Triclinic AlAu3O6 from first principles

AlAu3O6 was derived from ScAu3O6 (P-1; itself a constructed crystal) by replacing Sc by Al.

Method
We optimised the atoms and lattice with plane-wave r2SCAN in VASP, keeping the symmetry. We then ran the hybrid HSE06 (VASP) on the result. For comparison we relaxed it with PBEsol (VASP).

Computing times, on virtual CPUs of a shared Intel Xeon server
Method | k-points | One run
r2SCAN (VASP) | 6×5×5 | 3.8 min on 2 CPUs
PBEsol (VASP) | 6×5×5 | 2.1 min on 1 CPU
mBJ (VASP) | 6×5×5 | 2.9 min on 2 CPUs
DD-PBE0 (VASP) | 4×3×3 | 5.3 min on 16 CPUs
HSE06 (VASP) | 4×3×3 | 3.9 min on 16 CPUs
One run is the wall time to compute the 10-atom cell from scratch, at fixed geometry with those k-points, plus any analysis of its bands, orbitals and charges, which differs between methods. One run of DD-PBE0 (VASP) leaves out the run for its permittivity.

To within 0.02 Å, the relaxed crystal has the higher symmetry C2/m. In a test of crystals so near a higher symmetry, about one in twenty had stopped over 1 meV per atom short of its minimum.

Structure
Triclinic, P-1 (No. 2), with a = 4.392 Å, b = 5.487 Å, c = 5.487 Å, α = 67.8°, β = 89.9°, γ = 89.9°
O 2i (0.217, 0.657, 0.182), 2i (0.217, 0.182, 0.656), 2i (0.740, 0.328, 0.328)
Al 1g (0, 1/2, 1/2)
Au 1a (0, 0, 0), 1f (1/2, 0, 1/2), 1e (1/2, 1/2, 0)

Al has 6 O at 1.88 to 1.94 Å; Au has 4 O at 1.98 to 2.01 Å.

Properties
Band gap (eV): r2SCAN gives 1.14, HSE06 gives 2.39, PBEsol gives 0.93
Formation energy (eV/atom): r2SCAN gives −0.978, PBEsol gives −0.912
Volume per atom (Å³): r2SCAN gives 12.24, PBEsol gives 12.15
Bulk modulus (GPa): r2SCAN gives 145, PBEsol gives 140
Harmonic-mean hole mass (m_e): r2SCAN gives 2.68, PBEsol gives 2.32
Shear modulus (GPa): r2SCAN gives 49, PBEsol gives 48

In r2SCAN the gap is indirect; the valence edge is mainly O p and Au d; the conduction edge is mainly Au d and O p.

Stability
At 0 K, PBEsol finds no imaginary vibration at the zone centre.